Relaxed structures: I4/mmm WSi2(001) on Cc BiScO3(010)

9 cells of WSi2(001) on 1 of BiScO3(010), with [100] along [100]; the film is strained by +2.7% and −0.9% in the plane and −0.2% along its normal. The learned potential PET-MAD placed the film on the substrate, for up to three pairs of terminations. DFT then relaxed up to 6 Å on each side of the interface, with the rest of the substrate held and the rest of the film rigid, and the same atoms of each slab alone.

The interface (28 Bi, 84 O, 28 Sc, 54 Si and 27 W atoms), relaxed in r2SCAN+rVV10:
221
Lattice="9.8554 0 0 3.1643 9.5394 0 0 0 44.8" pbc="T T F"
O 7.744 7.409 6.696
O 2.59 7.514 6.746
O 6.696 0.191 7.03
O 5.26 9.184 7.06
O 3.398 2.335 7.492
Bi 7.872 9.281 7.543
Bi 4.428 7.354 7.584
O 6.529 4.521 7.744
Sc 11.245 8.618 7.884
Sc 1.803 1.287 8.143
Sc 7.896 6.057 8.07
Sc 4.739 3.571 8.21
Bi 7.828 2.641 8.287
O 9.546 0.689 8.385
Bi 11.278 4.926 8.408
O 10.018 6.947 8.482
O 9.033 4.473 8.887
O 3.651 4.884 9.222
O 5.853 2.31 9.287
O 1.302 2.957 9.403
O 3.156 7.679 9.476
O 7.553 7.339 9.637
O 2.153 0.262 9.854
O 10.587 9.199 9.902
Bi 9.796 0.09 10.445
O 8.321 2.323 10.45
O 11.109 5.437 10.529
Bi 9.661 7.333 10.594
Sc 6.537 1.275 10.949
Sc 9.81 3.663 10.858
Sc 3.261 6.061 10.895
Sc 6.406 8.463 10.981
Bi 3.117 2.504 11.225
O 4.633 0.48 11.337
Bi 6.526 4.78 11.323
O 5.16 6.797 11.373
O 8.568 4.82 12.129
O 1.119 2.531 12.162
O 6.078 2.873 12.206
O 3.684 4.45 12.151
O 7.661 7.643 12.539
O 6.986 0.05 12.616
O 2.702 7.301 12.583
O 5.266 9.22 12.594
O 3.53 2.054 13.421
O 6.171 5.288 13.423
Bi 4.948 0.025 13.47
Bi 4.718 7.301 13.486
Sc 1.598 1.283 13.829
Sc 4.845 3.665 13.791
Sc 8.108 6.053 13.812
Sc 11.355 8.434 13.849
O 9.517 0.518 14.217
Bi 8.063 2.531 14.154
Bi 1.602 4.795 14.171
O 10.04 6.824 14.22
O 8.611 4.45 15.046
O 3.641 4.82 15.024
O 6.047 2.531 15.058
O 1.151 2.873 15.102
O 2.733 7.643 15.434
O 2.059 0.05 15.512
O 7.629 7.301 15.478
O 10.193 9.22 15.49
O 8.457 2.054 16.316
O 11.099 5.288 16.319
Bi 0.02 0.025 16.365
Bi 9.646 7.301 16.382
Sc 6.526 1.283 16.724
Sc 9.773 3.665 16.687
Sc 3.18 6.053 16.707
Sc 6.427 8.434 16.745
Bi 3.136 2.531 17.05
O 4.589 0.518 17.113
Bi 6.53 4.795 17.067
O 5.112 6.824 17.116
O 3.684 4.45 17.942
O 8.568 4.82 17.92
O 1.119 2.531 17.953
O 6.078 2.873 17.997
O 7.661 7.643 18.33
O 6.986 0.05 18.407
O 2.702 7.301 18.374
O 5.266 9.22 18.385
O 3.53 2.054 19.212
O 6.171 5.288 19.214
Bi 4.948 0.025 19.261
Bi 4.718 7.301 19.278
Sc 1.598 1.283 19.62
Sc 4.845 3.665 19.582
Sc 8.108 6.053 19.603
Sc 11.355 8.434 19.641
Bi 8.063 2.531 19.945
O 9.517 0.518 20.009
Bi 1.602 4.795 19.962
O 10.04 6.824 20.011
O 6.047 2.531 20.849
O 8.611 4.45 20.838
O 3.641 4.82 20.816
O 1.151 2.873 20.893
O 2.728 7.641 21.18
O 10.248 9.2 21.285
O 2.075 0.133 21.371
O 7.604 7.069 21.431
Bi 9.81 0.02 22.143
O 8.486 2.055 22.069
O 11.098 5.289 22.076
Bi 9.753 7.24 22.206
Sc 6.543 1.249 22.497
Sc 9.749 3.682 22.495
Bi 3.103 2.497 22.615
Bi 6.526 5.178 22.587
Sc 3.197 6.133 22.553
O 5.125 6.88 22.593
Sc 6.414 8.455 22.589
O 4.645 0.468 22.784
O 3.822 4.416 23.476
O 8.631 5.007 23.613
O 1.132 2.465 23.675
O 6.241 2.615 23.991
O 12.257 7.331 24.051
O 7.397 0.157 24.173
O 7.701 7.638 24.207
O 5.523 9.268 24.396
O 6.183 5.417 24.738
O 3.561 2.063 24.754
Sc 4.906 3.73 25.016
Bi 4.673 0.121 25.095
Sc 1.668 1.479 25.349
Sc 8.118 5.956 25.285
Sc 11.451 8.444 25.406
Bi 7.788 2.057 25.547
Bi 5.067 7.381 25.712
Bi 1.78 5.334 26.081
O 9.78 0.311 26.158
O 9.851 7.161 26.195
O 6.314 3.459 26.488
O 3.503 3.988 26.467
O 8.834 4.627 26.739
O 0.967 2.751 26.838
Si 3.266 0.428 27.788
Si 6.79 0.576 27.809
Si 9.754 3.675 27.76
Si 9.759 0.435 27.859
Si 3.141 6.963 27.879
Si 6.575 7.019 27.906
Si 9.823 7.124 27.896
Si 6.509 3.691 28.078
Si 3.41 3.753 28.078
W 1.662 2.149 29.127
W 11.417 5.314 29.149
W 8.257 2.165 29.227
W 8.182 5.35 29.177
W 4.824 8.498 29.169
W 11.416 8.517 29.225
W 8.165 8.589 29.188
W 4.944 2.1 29.282
W 4.928 5.381 29.257
Si 3.254 0.576 30.431
Si 9.856 3.76 30.412
Si 6.628 0.562 30.473
Si 9.906 0.575 30.467
Si 3.287 3.742 30.509
Si 6.55 3.742 30.522
Si 3.223 6.92 30.457
Si 6.563 6.945 30.456
Si 9.791 6.928 30.47
Si 4.934 2.15 31.785
Si 1.654 2.162 31.761
Si 8.236 2.166 31.789
Si 8.184 5.338 31.763
Si 11.461 5.335 31.774
Si 4.905 5.351 31.776
Si 4.857 8.51 31.765
Si 8.142 8.531 31.774
Si 11.431 8.518 31.789
W 3.318 0.57 33.079
W 6.603 0.57 33.079
W 9.888 0.57 33.079
W 3.277 3.75 33.079
W 6.562 3.75 33.079
W 9.848 3.75 33.079
W 3.237 6.93 33.079
W 6.522 6.93 33.079
W 9.807 6.93 33.079
Si 1.656 2.159 34.361
Si 4.941 2.159 34.361
Si 8.227 2.159 34.361
Si 4.901 5.339 34.361
Si 8.186 5.339 34.361
Si 11.471 5.339 34.361
Si 4.861 8.519 34.361
Si 8.146 8.519 34.361
Si 11.431 8.519 34.361
Si 3.32 0.569 35.66
Si 6.605 0.569 35.66
Si 9.89 0.569 35.66
Si 3.28 3.749 35.66
Si 6.565 3.749 35.66
Si 9.85 3.749 35.66
Si 3.239 6.929 35.66
Si 6.524 6.929 35.66
Si 9.81 6.929 35.66
W 1.656 2.161 36.912
W 4.941 2.161 36.912
W 8.226 2.161 36.912
W 4.901 5.34 36.912
W 8.186 5.34 36.912
W 11.471 5.34 36.912
W 4.86 8.52 36.912
W 8.145 8.52 36.912
W 11.43 8.52 36.912
Si 3.321 0.569 38.168
Si 6.606 0.569 38.168
Si 9.891 0.569 38.168
Si 3.281 3.749 38.168
Si 6.566 3.749 38.168
Si 9.851 3.749 38.168
Si 3.24 6.929 38.168
Si 6.526 6.929 38.168
Si 9.811 6.929 38.168

The slab of Cc BiScO3(010) alone (28 Bi, 84 O and 28 Sc atoms), relaxed in r2SCAN+rVV10:
140
Lattice="9.8554 0 0 3.1643 9.5394 0 0 0 33.6" pbc="T T F"
O 7.744 7.409 6.611
O 2.59 7.514 6.661
O 6.696 0.191 6.946
O 5.26 9.184 6.975
O 3.398 2.335 7.408
Bi 4.428 7.354 7.499
Bi 7.872 9.281 7.459
O 6.529 4.521 7.659
Sc 11.245 8.618 7.799
Sc 7.896 6.057 7.986
Sc 1.803 1.287 8.058
Sc 4.739 3.571 8.126
Bi 7.828 2.641 8.202
O 9.546 0.689 8.3
Bi 11.278 4.926 8.323
O 10.018 6.947 8.397
O 9.033 4.473 8.802
O 3.651 4.884 9.137
O 5.853 2.31 9.203
O 1.302 2.957 9.319
O 3.156 7.679 9.392
O 7.553 7.339 9.552
O 2.153 0.262 9.77
O 10.587 9.199 9.818
Bi 9.796 0.09 10.361
O 8.321 2.323 10.366
O 11.109 5.437 10.444
Bi 9.661 7.333 10.509
Sc 9.81 3.663 10.774
Sc 3.261 6.061 10.81
Sc 6.537 1.275 10.865
Sc 6.406 8.463 10.896
Bi 3.117 2.504 11.141
Bi 6.526 4.78 11.238
O 4.633 0.48 11.252
O 5.16 6.797 11.288
O 8.568 4.82 12.044
O 1.119 2.531 12.078
O 6.078 2.873 12.122
O 3.684 4.45 12.066
O 6.986 0.05 12.532
O 2.702 7.301 12.498
O 7.661 7.643 12.454
O 5.266 9.22 12.51
O 3.53 2.054 13.336
O 6.171 5.288 13.339
Bi 4.948 0.025 13.385
Bi 4.718 7.301 13.402
Sc 1.598 1.283 13.744
Sc 4.845 3.665 13.707
Sc 8.108 6.053 13.727
Sc 11.355 8.434 13.765
O 9.517 0.518 14.133
Bi 8.063 2.531 14.07
Bi 1.602 4.795 14.086
O 10.04 6.824 14.136
O 3.641 4.82 14.94
O 6.047 2.531 14.973
O 1.151 2.873 15.017
O 8.611 4.45 14.962
O 2.733 7.643 15.35
O 2.059 0.05 15.427
O 7.629 7.301 15.394
O 10.193 9.22 15.405
O 8.457 2.054 16.232
O 11.099 5.288 16.234
Bi 0.02 0.025 16.281
Bi 9.646 7.301 16.297
Sc 6.526 1.283 16.64
Sc 9.773 3.665 16.602
Sc 3.18 6.053 16.623
Sc 6.427 8.434 16.66
O 4.589 0.518 17.028
Bi 3.136 2.531 16.965
Bi 6.53 4.795 16.982
O 5.112 6.824 17.031
O 8.568 4.82 17.835
O 1.119 2.531 17.869
O 6.078 2.873 17.913
O 3.684 4.45 17.857
O 7.661 7.643 18.245
O 6.986 0.05 18.323
O 2.702 7.301 18.29
O 5.266 9.22 18.301
O 3.53 2.054 19.127
O 6.171 5.288 19.13
Bi 4.948 0.025 19.176
Bi 4.718 7.301 19.193
Sc 1.598 1.283 19.536
Sc 4.845 3.665 19.498
Sc 8.108 6.053 19.518
Sc 11.355 8.434 19.556
O 9.517 0.518 19.924
Bi 8.063 2.531 19.861
Bi 1.602 4.795 19.878
O 10.04 6.824 19.927
O 3.641 4.82 20.731
O 6.047 2.531 20.765
O 1.151 2.873 20.808
O 8.611 4.45 20.753
O 2.773 7.626 21.067
O 7.634 7.357 21.205
O 2.102 0.111 21.285
O 10.242 9.216 21.267
Bi 0.014 0.023 22.032
O 8.478 2.031 21.978
O 11.126 5.258 22.022
Bi 9.651 7.278 22.087
Sc 9.73 3.681 22.384
Sc 3.174 6.065 22.378
Sc 6.609 1.301 22.499
Sc 6.472 8.452 22.501
Bi 3.088 2.545 22.707
O 4.592 0.67 22.856
Bi 6.34 4.817 22.914
O 5.021 7.075 22.882
O 4.011 4.454 23.444
O 1.008 2.334 23.48
O 8.566 4.894 23.563
O 6.407 2.885 23.895
O 2.583 7.324 23.914
O 7.775 7.754 24.092
O 6.955 0.087 24.21
O 5.616 9.309 24.426
O 3.389 2.209 24.88
Bi 4.702 0.232 24.956
O 6.12 5.444 24.952
Bi 4.525 7.487 25.014
Sc 11.308 8.357 25.144
Sc 1.312 1.46 25.242
Sc 8.279 6.029 25.157
Sc 4.457 3.954 25.472
O 3.129 9.395 25.639
O 10.172 6.736 25.791
Bi 7.587 2.796 25.863
O 3.067 5.121 26.259
O 10.755 2.981 26.363
O 8.384 4.619 26.539
O 5.717 2.926 26.645
Bi 10.957 4.94 26.996

The strained slab of I4/mmm WSi2(001) alone (54 Si and 27 W atoms), relaxed in r2SCAN+rVV10:
81
Lattice="9.8554 0 0 3.1643 9.5394 0 0 0 24" pbc="T T F"
Si 3.41 0.748 6.92
Si 6.695 0.748 6.92
Si 9.981 0.748 6.92
Si 3.37 3.928 6.92
Si 6.655 3.928 6.92
Si 9.94 3.928 6.92
Si 3.33 7.108 6.92
Si 6.615 7.108 6.92
Si 9.9 7.108 6.92
W 1.748 2.338 8.137
W 5.033 2.338 8.137
W 8.318 2.338 8.137
W 4.992 5.518 8.137
W 8.277 5.518 8.137
W 11.563 5.518 8.137
W 4.952 8.698 8.137
W 8.237 8.698 8.137
W 11.522 8.698 8.137
Si 3.41 0.748 9.41
Si 6.695 0.748 9.41
Si 9.98 0.748 9.41
Si 3.37 3.928 9.41
Si 6.655 3.928 9.41
Si 9.94 3.928 9.41
Si 3.33 7.108 9.41
Si 6.615 7.108 9.41
Si 9.9 7.108 9.41
Si 1.747 2.339 10.699
Si 5.032 2.339 10.699
Si 8.317 2.339 10.699
Si 4.992 5.519 10.699
Si 8.277 5.519 10.699
Si 11.562 5.519 10.699
Si 4.951 8.699 10.699
Si 8.237 8.699 10.699
Si 11.522 8.699 10.699
W 3.409 0.75 12.001
W 6.695 0.75 12.001
W 9.98 0.75 12.001
W 3.369 3.93 12.001
W 6.654 3.93 12.001
W 9.94 3.93 12.001
W 3.329 7.109 12.001
W 6.614 7.109 12.001
W 9.899 7.109 12.001
Si 1.748 2.339 13.282
Si 5.033 2.339 13.282
Si 8.318 2.339 13.282
Si 4.993 5.519 13.282
Si 8.278 5.519 13.282
Si 11.563 5.519 13.282
Si 4.953 8.698 13.282
Si 8.238 8.698 13.282
Si 11.523 8.698 13.282
Si 3.412 0.749 14.581
Si 6.697 0.749 14.581
Si 9.982 0.749 14.581
Si 3.371 3.929 14.581
Si 6.657 3.929 14.581
Si 9.942 3.929 14.581
Si 3.331 7.109 14.581
Si 6.616 7.109 14.581
Si 9.901 7.109 14.581
W 1.748 2.34 15.833
W 5.033 2.34 15.833
W 8.318 2.34 15.833
W 4.992 5.52 15.833
W 8.277 5.52 15.833
W 11.563 5.52 15.833
W 4.952 8.7 15.833
W 8.237 8.7 15.833
W 11.522 8.7 15.833
Si 3.413 0.749 17.089
Si 6.698 0.749 17.089
Si 9.983 0.749 17.089
Si 3.373 3.929 17.089
Si 6.658 3.929 17.089
Si 9.943 3.929 17.089
Si 3.332 7.108 17.089
Si 6.617 7.108 17.089
Si 9.902 7.108 17.089
